Relaxed point defects in Bi4SnS7 (P-3m1)

Each is one defect in a periodic cell, named by the atoms that it adds and removes. Nearby atoms may have rearranged, and its site needn't be the most stable one. Unless it was free, the lattice is the bulk crystal's, which may come from another functional.

One S vacancy (Bi28S48Sn7, charge +2), relaxed in r2SCAN+rVV10:
83
Lattice="8.0553 6.9761 0 10.0691 -3.488 0 2.0138 3.488 -22.0852" pbc="T T T"
Sn 14.104 3.602 -22.027
Sn 12.177 6.927 -22.046
Sn 16.001 6.932 -22.038
S 9.772 1.049 -20.575
S 4.102 4.931 -20.588
S 10.308 7.958 -20.585
S 8.038 4.637 -20.413
S 12.166 4.678 -20.386
S 16.043 4.69 -20.368
S 14.086 8.076 -20.358
Bi 4.021 2.303 -18.489
Bi 8.056 2.311 -18.521
Bi 12.079 2.327 -18.502
Bi 6.034 5.79 -18.516
Bi 10.062 5.81 -18.514
Bi 14.091 5.803 -18.49
Bi 18.108 5.798 -18.502
S 12.07 -0.006 -17.109
S 14.013 3.402 -17.097
S 6.023 3.464 -17.108
S 10.09 3.465 -17.11
S 16.207 6.917 -17.093
S 8.066 6.965 -17.106
S 12.049 7.048 -17.089
S 6.051 1.175 -14.339
S 10.069 1.182 -14.329
S 14.094 1.169 -14.329
S 8.054 4.664 -14.339
S 12.083 4.674 -14.336
S 16.103 4.656 -14.339
S 10.064 8.161 -14.331
Bi 4.028 2.327 -12.895
Bi 8.056 2.333 -12.892
Bi 12.081 2.333 -12.892
Bi 6.04 5.814 -12.894
Bi 10.066 5.821 -12.894
Bi 14.095 5.817 -12.891
Bi 18.119 5.819 -12.894
S 8.056 0.003 -11.037
S 12.075 0.004 -11.038
S 6.037 3.485 -11.035
S 10.078 3.495 -11.034
S 14.095 3.483 -11.034
S 8.052 6.976 -11.046
S 12.083 6.972 -11.039
Bi 2.012 1.154 -9.189
Bi 6.042 1.158 -9.181
Bi 10.064 1.164 -9.177
Bi 14.096 1.154 -9.176
Bi 8.051 4.65 -9.189
Bi 12.089 4.648 -9.174
Bi 16.113 4.65 -9.187
S 10.072 -1.175 -7.748
S 4.021 2.29 -7.733
S 8.035 2.328 -7.731
S 12.082 2.311 -7.746
S 6.04 5.803 -7.748
S 10.065 5.797 -7.748
S 14.12 5.805 -7.725
S 12.082 0.028 -4.987
S 10.093 3.493 -4.992
S 14.076 3.484 -4.982
S 8.068 6.998 -5.013
S 4.045 -0.172 -4.926
S 8.242 0.142 -4.909
S 5.845 3.596 -4.919
Bi 1.992 1.142 -3.578
Bi 12.082 4.61 -3.568
Bi 8.053 4.696 -3.579
Bi 16.146 4.657 -3.567
Bi 6.048 1.181 -3.489
Bi 10.131 1.195 -3.534
Bi 14.049 1.192 -3.537
S 10.07 -1.231 -1.709
S 6.115 -1.096 -1.694
S 4.088 2.243 -1.678
S 7.976 2.342 -1.68
S 16.171 2.378 -1.703
S 9.97 5.839 -1.708
Sn 6.079 3.466 -0.053
Sn 8.052 6.973 -0.116
Sn 4.034 0.047 -0.03
Sn 8.018 -0.035 -0.046

One S vacancy (Bi28S48Sn7, charge -2), loosely relaxed in r2SCAN+rVV10:
83
Lattice="8.0553 6.9761 0 10.0691 -3.488 0 2.0138 3.488 -22.0852" pbc="T T T"
S 10.079 8.12 -20.454
S 14.062 8.195 -20.454
S 10.066 1.18 -20.426
S 8.061 4.641 -20.435
S 12.082 4.62 -20.436
S 4.019 4.656 -20.416
S 16.068 4.671 -20.426
Bi 4.014 2.322 -18.569
Bi 8.058 2.329 -18.57
Bi 12.067 2.312 -18.57
Bi 6.032 5.813 -18.579
Bi 10.07 5.819 -18.562
Bi 14.094 5.8 -18.576
Bi 18.113 5.813 -18.589
S 12.054 -0.021 -17.138
S 6.032 3.48 -17.135
S 10.052 3.475 -17.127
S 14.105 3.491 -17.136
S 8.057 6.966 -17.141
S 12.074 6.966 -17.127
S 16.105 6.951 -17.144
S 10.067 1.126 -14.251
S 14.099 1.179 -14.271
S 8.044 4.643 -14.265
S 12.09 4.625 -14.251
S 6.035 1.119 -14.231
S 16.131 4.668 -14.247
S 10.054 8.158 -14.243
Bi 4 2.302 -12.772
Bi 8.039 2.305 -12.783
Bi 12.078 2.29 -12.826
Bi 6.054 5.781 -12.847
Bi 10.09 5.771 -12.811
Bi 14.135 5.817 -12.798
Bi 18.137 5.816 -12.793
S 8.042 -0.002 -10.964
S 14.089 3.403 -10.993
S 6.053 3.466 -10.973
S 10.054 3.479 -10.998
S 8.07 6.917 -10.971
S 12.074 6.985 -11.009
S 12.104 -0.024 -10.945
Bi 2.073 1.082 -9.124
Bi 6.033 1.113 -9.138
Bi 13.985 1.275 -9.07
Bi 12.152 4.378 -9.125
Bi 8.077 4.618 -9.145
Bi 16.114 4.614 -9.143
Bi 10.231 1.174 -8.693
S 10.033 -1.342 -7.687
S 4.024 2.302 -7.728
S 8.02 2.295 -7.654
S 10.137 5.693 -7.746
S 14.088 5.731 -7.732
S 6.035 5.797 -7.717
S 11.706 1.417 -6.543
S 8.078 -0.013 -5.126
S 4.036 0.096 -4.976
S 6.054 3.531 -4.998
S 14.085 3.52 -4.979
S 9.995 3.7 -4.988
S 8.089 7.047 -4.987
Bi 10.368 1.099 -4.306
Bi 13.994 1.026 -3.649
Bi 6.125 1.21 -3.62
Bi 2.107 1.427 -3.609
Bi 12.102 4.724 -3.591
Bi 16.135 4.653 -3.643
Bi 8.052 4.738 -3.538
S 12.097 2.302 -1.756
S 4.076 2.385 -1.779
S 10.082 -1.159 -1.708
S 6.021 -1.122 -1.718
S 8.033 2.359 -1.717
S 16.069 2.368 -1.702
S 10.068 5.806 -1.667
Sn 10.034 -3.427 -0.127
Sn 8.085 0.016 -0.091
Sn 12.052 0.041 -0.071
Sn 6.114 3.479 -0.068
Sn 10.075 3.507 -0.132
Sn 14.067 3.463 -0.105
Sn 4.017 -0.005 -0.018

One S vacancy (Bi28S48Sn7, charge +1, atomic moments summing to 0.6 μB), relaxed in r2SCAN+rVV10:
83
Lattice="8.0553 6.9761 0 10.0691 -3.488 0 2.0138 3.488 -22.0852" pbc="T T T"
Sn 12.152 6.93 -22.051
Sn 16.024 6.953 -22.053
Sn 14.112 3.58 -22.026
S 9.803 1.049 -20.557
S 4.086 4.907 -20.557
S 10.296 7.988 -20.567
S 8.041 4.638 -20.375
S 12.134 4.668 -20.357
S 16.067 4.668 -20.349
S 14.096 8.102 -20.333
Bi 4.028 2.302 -18.502
Bi 8.046 2.312 -18.534
Bi 12.079 2.337 -18.508
Bi 6.038 5.798 -18.528
Bi 10.063 5.806 -18.526
Bi 14.089 5.804 -18.507
Bi 18.1 5.795 -18.509
S 12.072 -0.005 -17.122
S 14.014 3.412 -17.098
S 6.024 3.464 -17.111
S 10.089 3.474 -17.112
S 16.2 6.917 -17.095
S 8.061 6.969 -17.107
S 12.06 7.047 -17.093
S 6.051 1.174 -14.327
S 10.07 1.179 -14.323
S 14.093 1.168 -14.322
S 8.056 4.662 -14.328
S 12.081 4.673 -14.326
S 16.104 4.653 -14.33
S 10.065 8.159 -14.324
Bi 4.028 2.327 -12.895
Bi 8.057 2.33 -12.891
Bi 12.082 2.33 -12.894
Bi 6.04 5.814 -12.894
Bi 10.065 5.821 -12.893
Bi 14.095 5.816 -12.892
Bi 18.121 5.817 -12.895
S 8.053 0.002 -11.037
S 12.077 0.002 -11.041
S 6.04 3.483 -11.036
S 10.076 3.495 -11.036
S 14.097 3.486 -11.037
S 8.052 6.977 -11.045
S 12.085 6.974 -11.04
Bi 2.013 1.159 -9.184
Bi 6.041 1.16 -9.173
Bi 10.064 1.163 -9.179
Bi 14.096 1.156 -9.177
Bi 8.054 4.65 -9.185
Bi 16.111 4.649 -9.179
Bi 12.089 4.651 -9.176
S 10.071 -1.172 -7.753
S 12.082 2.313 -7.756
S 6.04 5.801 -7.751
S 10.068 5.8 -7.755
S 4.02 2.302 -7.742
S 8.045 2.325 -7.743
S 14.113 5.803 -7.735
S 12.085 0.031 -5.008
S 10.084 3.487 -5.016
S 14.078 3.473 -5.011
S 8.065 6.996 -5.001
S 4.044 -0.086 -4.916
S 8.144 0.099 -4.907
S 5.934 3.539 -4.912
Bi 2.023 1.14 -3.581
Bi 12.078 4.514 -3.573
Bi 8.037 4.671 -3.582
Bi 16.133 4.688 -3.579
Bi 6.05 1.176 -3.534
Bi 10.208 1.239 -3.525
Bi 13.972 1.235 -3.543
S 10.059 -1.197 -1.703
S 6.1 -1.142 -1.669
S 4.047 2.276 -1.651
S 8.024 2.357 -1.662
S 16.151 2.357 -1.685
S 10.007 5.833 -1.695
Sn 8.022 -0.044 -0.06
Sn 6.079 3.471 -0.066
Sn 8.053 6.971 -0.138
Sn 4.025 0.05 -0.045

One Bi vacancy (Bi27S49Sn7, charge -3), relaxed in r2SCAN+rVV10:
83
Lattice="8.0553 6.9761 0 10.0691 -3.488 0 2.0138 3.488 -22.0852" pbc="T T T"
Sn 8.052 6.982 -22.064
Sn 12.082 0.017 -22.018
Sn 5.987 3.49 -22.005
Sn 10.09 3.483 -22.008
Sn 14.079 3.482 -22.025
Sn 12.107 6.927 -22.003
Sn 16.135 7.025 -22
S 4.067 4.598 -20.455
S 12.112 4.69 -20.453
S 14.089 8.131 -20.47
S 9.996 1.159 -20.439
S 8.094 4.649 -20.418
S 16.092 4.626 -20.422
S 10.039 8.164 -20.426
Bi 3.947 2.353 -18.453
Bi 8.119 2.365 -18.456
Bi 5.917 5.866 -18.46
Bi 18.233 5.871 -18.452
Bi 10.057 5.667 -18.448
Bi 14.1 5.721 -18.448
S 12.103 -0.091 -17.053
S 5.979 3.49 -17.07
S 14.148 3.531 -17.058
S 12.092 6.913 -17.07
S 8.054 6.951 -17.121
S 16.143 6.995 -17.071
S 9.969 3.494 -17.047
S 10.071 1.18 -14.352
S 14.091 1.181 -14.353
S 12.084 4.661 -14.353
S 6.042 1.18 -14.347
S 8.04 4.672 -14.345
S 16.126 4.675 -14.345
S 10.067 8.139 -14.345
Bi 4.022 2.332 -12.931
Bi 8.058 2.332 -12.929
Bi 12.082 2.331 -12.934
Bi 6.039 5.818 -12.926
Bi 10.068 5.814 -12.925
Bi 14.099 5.814 -12.931
Bi 18.128 5.819 -12.923
S 8.054 0.001 -11.058
S 6.038 3.488 -11.057
S 8.055 6.973 -11.052
S 12.083 6.975 -11.06
S 12.091 0.002 -11.049
S 10.065 3.479 -11.049
S 14.09 3.494 -11.05
Bi 2.013 1.156 -9.192
Bi 6.042 1.157 -9.194
Bi 10.068 1.156 -9.192
Bi 14.095 1.158 -9.194
Bi 8.053 4.647 -9.191
Bi 12.081 4.646 -9.194
Bi 16.108 4.645 -9.189
S 10.071 -1.181 -7.765
S 4.029 2.308 -7.767
S 8.054 2.306 -7.765
S 12.081 2.31 -7.769
S 6.038 5.8 -7.765
S 10.067 5.795 -7.768
S 14.093 5.798 -7.768
S 4.028 0.001 -5.011
S 8.036 0.008 -5.026
S 12.092 0.045 -5.022
S 6.04 3.516 -5.006
S 10.082 3.512 -5.007
S 14.078 3.514 -5.006
S 8.078 6.982 -5.027
Bi 2.013 1.165 -3.559
Bi 10.077 1.178 -3.559
Bi 16.107 4.668 -3.557
Bi 6.052 1.165 -3.542
Bi 14.093 1.167 -3.539
Bi 8.055 4.671 -3.543
Bi 12.085 4.663 -3.538
S 6.1 -1.179 -1.766
S 10.071 -1.164 -1.76
S 4.032 2.349 -1.753
S 8.031 2.318 -1.752
S 12.028 2.294 -1.753
S 16.137 2.319 -1.746
S 10.056 5.879 -1.747

One Bi vacancy (Bi27S49Sn7, charge -2, atomic moments summing to 0.7 μB), loosely relaxed in r2SCAN+rVV10:
83
Lattice="8.0553 6.9761 0 10.0691 -3.488 0 2.0138 3.488 -22.0852" pbc="T T T"
Sn 8.062 6.973 -22.063
Sn 2.031 3.486 -22.041
Sn 5.98 3.5 -22.008
Sn 10.077 3.497 -22.017
Sn 14.08 3.467 -22.025
Sn 12.106 6.91 -21.998
Sn 16.106 7.03 -21.996
S 9.884 1.097 -20.494
S 4.074 4.601 -20.467
S 12.114 4.68 -20.461
S 16.082 4.727 -20.498
S 14.155 8.08 -20.522
S 10.072 8.176 -20.46
S 8.107 4.648 -20.432
Bi 3.941 2.355 -18.445
Bi 8.12 2.358 -18.443
Bi 10.069 5.655 -18.445
Bi 14.085 5.71 -18.428
Bi 18.231 5.848 -18.429
Bi 5.906 5.867 -18.446
S 12.115 -0.018 -17.121
S 10.052 3.437 -17.13
S 5.97 3.546 -17.076
S 14.081 3.485 -17.109
S 8.052 6.934 -17.105
S 12.085 6.926 -17.063
S 16.166 6.987 -17.066
S 6.043 1.181 -14.345
S 10.073 1.173 -14.34
S 14.088 1.179 -14.339
S 8.045 4.665 -14.331
S 12.08 4.657 -14.344
S 16.127 4.668 -14.332
S 10.069 8.136 -14.332
Bi 4.024 2.329 -12.919
Bi 8.056 2.33 -12.917
Bi 12.081 2.328 -12.923
Bi 6.041 5.815 -12.915
Bi 10.068 5.813 -12.913
Bi 14.096 5.816 -12.925
Bi 18.127 5.813 -12.911
S 8.051 0.001 -11.055
S 14.095 3.495 -11.051
S 12.086 6.977 -11.058
S 12.092 0.002 -11.048
S 6.04 3.49 -11.049
S 10.061 3.484 -11.045
S 8.055 6.97 -11.047
Bi 2.014 1.159 -9.189
Bi 6.042 1.16 -9.19
Bi 10.068 1.16 -9.193
Bi 14.091 1.16 -9.191
Bi 8.055 4.649 -9.184
Bi 12.084 4.649 -9.198
Bi 16.109 4.646 -9.191
S 10.07 -1.177 -7.768
S 4.026 2.314 -7.764
S 8.055 2.31 -7.764
S 12.076 2.32 -7.771
S 6.036 5.806 -7.764
S 10.075 5.804 -7.768
S 14.097 5.801 -7.769
S 4.068 0.011 -5.006
S 8.076 0.02 -4.998
S 12.066 0.053 -5.022
S 6.045 3.496 -4.995
S 10.05 3.533 -4.986
S 14.063 3.508 -5.01
S 8.076 6.967 -5.027
Bi 2.016 1.169 -3.566
Bi 14.079 1.172 -3.558
Bi 16.113 4.66 -3.56
Bi 6.049 1.165 -3.534
Bi 10.078 1.171 -3.529
Bi 8.065 4.679 -3.547
Bi 12.093 4.673 -3.538
S 10.085 -1.158 -1.789
S 4.03 2.337 -1.751
S 6.109 -1.239 -1.745
S 8.047 2.326 -1.725
S 12.097 2.33 -1.718
S 16.041 2.358 -1.677
S 10.025 5.889 -1.745

One Sn vacancy (Bi28S49Sn6, charge -2), relaxed in r2SCAN+rVV10:
83
Lattice="8.0553 6.9761 0 10.0691 -3.488 0 2.0138 3.488 -22.0852" pbc="T T T"
Sn 10.094 3.42 -22.081
Sn 5.969 3.501 -22.082
Sn 8.106 7.037 -22.075
S 10.008 1.19 -20.38
S 8.055 4.644 -20.375
S 12.082 4.64 -20.404
S 4.081 4.673 -20.373
S 16.123 4.656 -20.403
S 10.064 8.088 -20.38
S 14.082 8.142 -20.396
Bi 4.022 2.338 -18.574
Bi 8.099 2.298 -18.561
Bi 12.064 2.308 -18.579
Bi 6.006 5.77 -18.567
Bi 18.148 5.793 -18.578
Bi 10.057 5.855 -18.569
Bi 14.093 5.808 -18.542
S 12.079 -0.008 -17.114
S 10.082 3.441 -17.109
S 5.996 3.479 -17.107
S 14.066 3.472 -17.114
S 16.118 6.928 -17.111
S 8.082 6.986 -17.107
S 12.102 6.975 -17.108
S 6.046 1.179 -14.337
S 10.066 1.173 -14.334
S 14.091 1.182 -14.334
S 8.055 4.664 -14.343
S 12.082 4.668 -14.339
S 16.109 4.663 -14.336
S 10.073 8.157 -14.335
Bi 4.03 2.331 -12.911
Bi 8.056 2.332 -12.909
Bi 12.079 2.332 -12.909
Bi 6.042 5.815 -12.912
Bi 10.069 5.817 -12.913
Bi 14.094 5.818 -12.91
Bi 18.124 5.816 -12.91
S 8.055 -0.001 -11.043
S 12.082 0.002 -11.045
S 6.041 3.489 -11.04
S 10.068 3.488 -11.043
S 14.096 3.487 -11.047
S 8.055 6.974 -11.042
S 12.081 6.977 -11.044
Bi 2.013 1.16 -9.177
Bi 6.041 1.159 -9.177
Bi 10.068 1.159 -9.174
Bi 14.096 1.16 -9.174
Bi 8.057 4.644 -9.178
Bi 12.081 4.644 -9.178
Bi 16.107 4.645 -9.176
S 10.065 -1.18 -7.752
S 4.027 2.312 -7.75
S 6.046 5.794 -7.753
S 10.069 5.803 -7.754
S 14.091 5.797 -7.751
S 8.055 2.307 -7.749
S 12.082 2.311 -7.744
S 4.02 0.047 -4.977
S 8.037 -0.002 -4.979
S 12.058 -0.008 -4.982
S 6.071 3.502 -4.976
S 10.056 3.541 -4.981
S 14.142 3.498 -4.986
S 8.059 6.989 -4.975
Bi 10.086 1.125 -3.519
Bi 1.992 1.184 -3.509
Bi 6.046 1.17 -3.549
Bi 14.134 1.208 -3.524
Bi 16.115 4.638 -3.519
Bi 8.076 4.67 -3.513
Bi 12.044 4.681 -3.53
S 6.054 -1.164 -1.694
S 10.075 -1.11 -1.715
S 4.014 2.321 -1.69
S 8.055 2.337 -1.69
S 12.081 2.327 -1.716
S 16.059 2.303 -1.711
S 10.128 5.786 -1.716
Sn 12.039 -0.054 -0.022
Sn 14.175 3.477 -0.012
Sn 10.047 3.557 -0.008

One Sn vacancy (Bi28S49Sn6, charge -1, atomic moments summing to 0.7 μB), relaxed in r2SCAN+rVV10:
83
Lattice="8.0553 6.9761 0 10.0691 -3.488 0 2.0138 3.488 -22.0852" pbc="T T T"
Sn 10.094 3.416 -22.066
Sn 5.971 3.504 -22.083
Sn 8.085 7.027 -22.077
S 9.973 1.178 -20.396
S 12.129 4.617 -20.434
S 16.116 4.637 -20.405
S 4.082 4.707 -20.418
S 8.039 4.661 -20.377
S 10.027 8.052 -20.43
S 14.094 8.175 -20.435
Bi 4.006 2.341 -18.602
Bi 8.09 2.288 -18.554
Bi 12.058 2.313 -18.588
Bi 5.998 5.766 -18.576
Bi 10.051 5.843 -18.576
Bi 18.154 5.788 -18.574
Bi 14.084 5.811 -18.546
S 12.087 -0.011 -17.129
S 10.086 3.433 -17.12
S 5.946 3.453 -17.134
S 14.033 3.497 -17.139
S 16.133 6.914 -17.127
S 8.101 6.964 -17.127
S 12.088 7.009 -17.135
S 6.048 1.177 -14.339
S 10.067 1.171 -14.333
S 14.092 1.186 -14.337
S 8.051 4.661 -14.346
S 12.08 4.671 -14.338
S 16.11 4.659 -14.339
S 10.071 8.157 -14.335
Bi 4.03 2.332 -12.912
Bi 8.055 2.33 -12.907
Bi 12.08 2.331 -12.907
Bi 6.04 5.815 -12.908
Bi 10.066 5.817 -12.911
Bi 14.096 5.817 -12.909
Bi 18.124 5.815 -12.906
S 8.055 -0.002 -11.039
S 12.084 0.002 -11.048
S 6.041 3.487 -11.041
S 10.069 3.488 -11.044
S 14.095 3.489 -11.047
S 8.053 6.974 -11.039
S 12.082 6.978 -11.048
Bi 2.013 1.162 -9.182
Bi 6.042 1.159 -9.179
Bi 10.07 1.159 -9.177
Bi 14.097 1.162 -9.179
Bi 8.056 4.645 -9.182
Bi 12.082 4.646 -9.18
Bi 16.108 4.644 -9.176
S 10.066 -1.18 -7.753
S 8.057 2.305 -7.75
S 6.045 5.79 -7.751
S 10.069 5.805 -7.755
S 4.027 2.317 -7.75
S 12.085 2.316 -7.742
S 14.09 5.799 -7.748
S 8.049 -0.03 -4.956
S 12.038 0.013 -4.963
S 4.008 0.062 -4.963
S 6.103 3.476 -4.951
S 10.053 3.545 -4.971
S 14.195 3.523 -4.956
S 8.051 6.989 -4.962
Bi 10.087 1.136 -3.515
Bi 1.985 1.189 -3.516
Bi 6.056 1.167 -3.543
Bi 14.141 1.21 -3.514
Bi 16.132 4.635 -3.489
Bi 8.083 4.664 -3.504
Bi 12.049 4.69 -3.535
S 6.044 -1.203 -1.654
S 10.117 -1.073 -1.659
S 4.019 2.341 -1.683
S 12.1 2.315 -1.712
S 16.056 2.276 -1.673
S 8.011 2.361 -1.657
S 10.163 5.795 -1.698
Sn 12.056 -0.046 -0.014
Sn 14.168 3.472 -0.007
Sn 10.045 3.561 -0.024

One interstitial S atom (Bi28S50Sn7, charge -2), relaxed in r2SCAN+rVV10:
85
Lattice="8.0553 6.9761 0 10.0691 -3.488 0 2.0138 3.488 -22.0852" pbc="T T T"
Sn 12.081 6.938 -22.078
S 4.434 4.623 -20.873
S 9.625 1.217 -20.747
S 16.161 4.735 -20.571
S 8.103 4.729 -20.532
S 12.135 4.721 -20.504
S 10.085 8.184 -20.494
S 13.979 8.193 -20.449
S 12.143 1.306 -19.066
Bi 7.993 2.392 -18.689
Bi 6.044 5.93 -18.676
Bi 14.072 5.873 -18.655
Bi 10.108 5.846 -18.642
Bi 3.839 2.582 -18.513
Bi 18.325 6.07 -18.529
S 8.038 7.037 -17.316
S 5.96 3.616 -17.222
S 12.128 6.994 -17.239
S 16.165 7.096 -17.23
S 9.826 3.634 -17.103
S 14.322 3.67 -17.083
Bi 12.078 2.107 -16.706
S 2 2.785 -16.528
S 6.011 1.108 -14.272
S 16.132 4.611 -14.254
S 10.06 1.116 -14.194
S 14.058 1.107 -14.196
S 8.019 4.609 -14.237
S 12.057 4.556 -14.209
S 10.044 7.922 -14.144
Bi 4.007 2.199 -12.804
Bi 8.003 2.264 -12.825
Bi 14.101 5.74 -12.842
Bi 18.11 5.708 -12.787
Bi 6.031 5.756 -12.819
Bi 12.064 2.244 -12.705
Bi 10.034 5.683 -12.748
S 8.038 -0.076 -10.981
S 6.014 3.419 -10.982
S 14.089 3.439 -10.96
S 8.021 6.905 -10.955
S 12.09 6.901 -10.97
S 12.074 -0.087 -10.941
S 10.02 3.341 -10.903
Bi 1.998 1.079 -9.08
Bi 6.023 1.088 -9.108
Bi 10.044 1.08 -9.083
Bi 14.078 1.09 -9.094
Bi 8.027 4.565 -9.08
Bi 12.065 4.569 -9.098
Bi 16.089 4.583 -9.087
S 10.063 -1.273 -7.663
S 4.021 2.246 -7.681
S 8.027 2.246 -7.667
S 12.067 2.241 -7.68
S 6.016 5.748 -7.673
S 10.054 5.717 -7.687
S 14.063 5.741 -7.686
S 8.022 0.007 -5.19
S 8.185 6.957 -5.151
S 4.044 -0.002 -5.107
S 12.143 0.036 -5.104
S 10.104 3.538 -5.095
S 14.047 3.516 -5.109
S 6.053 3.573 -5.094
Bi 2.045 1.156 -3.675
Bi 6.11 1.175 -3.698
Bi 10.094 1.196 -3.681
Bi 12.108 4.66 -3.661
Bi 16.145 4.693 -3.728
Bi 14.101 1.182 -3.645
Bi 8.077 4.704 -3.635
S 6.273 -1.163 -2.013
S 11.936 2.283 -1.955
S 10.078 -1.167 -1.868
S 8.06 2.336 -1.884
S 4.083 2.37 -1.839
S 16.16 2.403 -1.804
S 10.017 5.915 -1.797
Sn 4.155 -0.005 -0.175
Sn 8.08 0.003 -0.098
Sn 12.158 0.014 -0.087
Sn 0.084 0.079 -0.123
Sn 13.994 3.543 -0.133
Sn 6.07 3.572 -0.099

One interstitial S atom (Bi28S50Sn7, charge -1, atomic moments summing to 0.7 μB), relaxed in r2SCAN+rVV10:
85
Lattice="8.0553 6.9761 0 10.0691 -3.488 0 2.0138 3.488 -22.0852" pbc="T T T"
S 4.476 4.56 -20.898
S 9.684 1.209 -20.698
S 8.063 4.675 -20.597
S 14.045 8.217 -20.589
S 12.134 4.725 -20.511
S 16.155 4.723 -20.532
S 10.066 8.18 -20.495
S 12.345 1.365 -19.112
Bi 7.997 2.387 -18.691
Bi 10.134 5.838 -18.663
Bi 6.029 5.922 -18.662
Bi 14.087 5.869 -18.657
Bi 3.833 2.603 -18.507
Bi 18.294 6.001 -18.535
S 8.038 7.039 -17.325
S 12.104 6.977 -17.26
S 5.958 3.606 -17.209
S 16.15 7.082 -17.245
S 9.841 3.618 -17.14
S 14.358 3.732 -17.078
Bi 12.111 2.129 -16.737
S 1.981 2.813 -16.571
S 6.008 1.104 -14.285
S 8.016 4.609 -14.25
S 16.136 4.611 -14.255
S 10.068 1.117 -14.214
S 14.053 1.111 -14.215
S 12.057 4.551 -14.226
S 10.043 7.929 -14.155
Bi 14.1 5.74 -12.851
Bi 4.008 2.199 -12.815
Bi 8.003 2.261 -12.842
Bi 10.034 5.683 -12.765
Bi 18.114 5.711 -12.793
Bi 6.03 5.757 -12.828
Bi 12.064 2.244 -12.72
S 8.035 -0.076 -10.989
S 6.016 3.412 -10.992
S 14.085 3.442 -10.962
S 8.021 6.902 -10.966
S 12.083 6.902 -10.979
S 12.075 -0.085 -10.949
S 10.018 3.35 -10.916
Bi 1.997 1.085 -9.091
Bi 6.022 1.085 -9.12
Bi 10.044 1.078 -9.095
Bi 14.078 1.09 -9.108
Bi 8.025 4.563 -9.091
Bi 12.062 4.571 -9.103
Bi 16.089 4.583 -9.096
S 10.063 -1.263 -7.67
S 4.022 2.247 -7.69
S 8.024 2.239 -7.675
S 12.067 2.243 -7.69
S 6.015 5.746 -7.685
S 10.039 5.725 -7.689
S 14.061 5.735 -7.691
S 4.012 -0.004 -5.1
S 8.014 -0.02 -5.136
S 12.157 0.061 -5.074
S 10.08 3.532 -5.092
S 14.073 3.494 -5.065
S 6.053 3.588 -5.058
S 8.078 7.009 -5.092
Bi 2.038 1.181 -3.658
Bi 6.085 1.176 -3.692
Bi 10.082 1.199 -3.665
Bi 12.07 4.657 -3.673
Bi 16.146 4.688 -3.672
Bi 14.099 1.202 -3.62
Bi 8.06 4.688 -3.613
S 6.116 -1.102 -1.874
S 8.031 2.337 -1.884
S 11.922 2.292 -1.904
S 10.08 -1.158 -1.837
S 4.071 2.3 -1.806
S 16.218 2.385 -1.783
S 10.109 5.934 -1.768
Sn 4.154 -0.007 -0.238
Sn 10.126 -3.419 -0.09
Sn 8.091 0.008 -0.053
Sn 12.139 0.022 -0.076
Sn 14.027 3.526 -0.092
Sn 6.083 3.566 -0.086
Sn 10.067 3.455 -0.031

One interstitial Bi atom (Bi29S49Sn7, charge +5), relaxed in r2SCAN+rVV10:
85
Lattice="8.0553 6.9761 0 10.0691 -3.488 0 2.0138 3.488 -22.0852" pbc="T T T"
S 3.796 4.542 -20.668
S 10.077 8.337 -20.664
S 10.226 1.064 -20.623
S 8.147 4.629 -20.575
S 16.112 4.708 -20.554
S 12.074 4.651 -20.459
S 14.139 8.127 -20.472
Bi 6.08 5.849 -19.11
Bi 10.179 5.698 -18.664
Bi 14.12 5.913 -18.653
Bi 18.103 5.898 -18.671
Bi 3.946 2.287 -18.645
Bi 8.053 2.347 -18.628
Bi 12.075 2.256 -18.65
S 7.885 6.876 -17.454
S 14.192 3.408 -17.393
S 6.06 3.494 -17.35
S 12.073 -0.035 -17.181
S 10.097 3.522 -17.204
S 12.073 6.961 -17.211
S 16.146 7.019 -17.209
Bi 6.011 5.81 -15.611
S 6.033 1.125 -14.213
S 10.061 1.18 -14.185
S 12.027 4.67 -14.205
S 10.085 8.166 -14.212
S 16.109 4.542 -14.099
S 7.944 4.686 -14.053
S 14.152 1.227 -14.046
Bi 4.057 2.256 -12.755
Bi 14.003 5.805 -12.756
Bi 8.017 2.201 -12.721
Bi 11.967 2.398 -12.714
Bi 18.221 5.845 -12.733
Bi 10.084 5.873 -12.746
Bi 6.029 5.806 -12.234
S 12.075 6.957 -10.975
S 8.035 -0.008 -10.921
S 12.05 -0.032 -10.926
S 10.065 3.493 -10.916
S 6.024 3.427 -10.835
S 14.049 3.517 -10.816
S 8.09 6.999 -10.828
Bi 10.053 1.151 -9.079
Bi 6.05 1.134 -8.986
Bi 14.065 1.138 -8.975
Bi 2.007 1.176 -8.977
Bi 8.057 4.632 -8.968
Bi 12.046 4.633 -8.988
Bi 16.093 4.665 -8.971
S 10.091 -1.154 -7.596
S 4.036 2.304 -7.571
S 8.043 2.282 -7.6
S 12.045 2.312 -7.606
S 6.014 5.791 -7.599
S 10.045 5.798 -7.565
S 14.077 5.784 -7.57
S 4.039 -0.003 -5.076
S 8.101 0.019 -5.066
S 12.144 0.032 -5.057
S 10.075 3.443 -5.065
S 6.038 3.529 -5.071
S 14.073 3.517 -5.071
S 8.055 6.988 -5.088
Bi 2.036 1.144 -3.675
Bi 14.076 1.145 -3.675
Bi 6.059 1.176 -3.694
Bi 10.08 1.208 -3.673
Bi 12.147 4.646 -3.695
Bi 8.055 4.668 -3.682
Bi 16.148 4.67 -3.674
S 6.018 -1.136 -1.794
S 4.027 2.33 -1.781
S 8.081 2.312 -1.774
S 12.107 2.336 -1.766
S 10.077 -1.36 -1.659
S 16.312 2.431 -1.633
S 9.92 5.907 -1.629
Sn 4.063 -0.014 -0.182
Sn 12.099 0.03 -0.179
Sn 6.087 3.484 -0.195
Sn 8.092 0.02 -0.136
Sn 10.081 3.479 -0.109
Sn 14.061 3.538 -0.14
Sn 8.065 6.967 -0.125
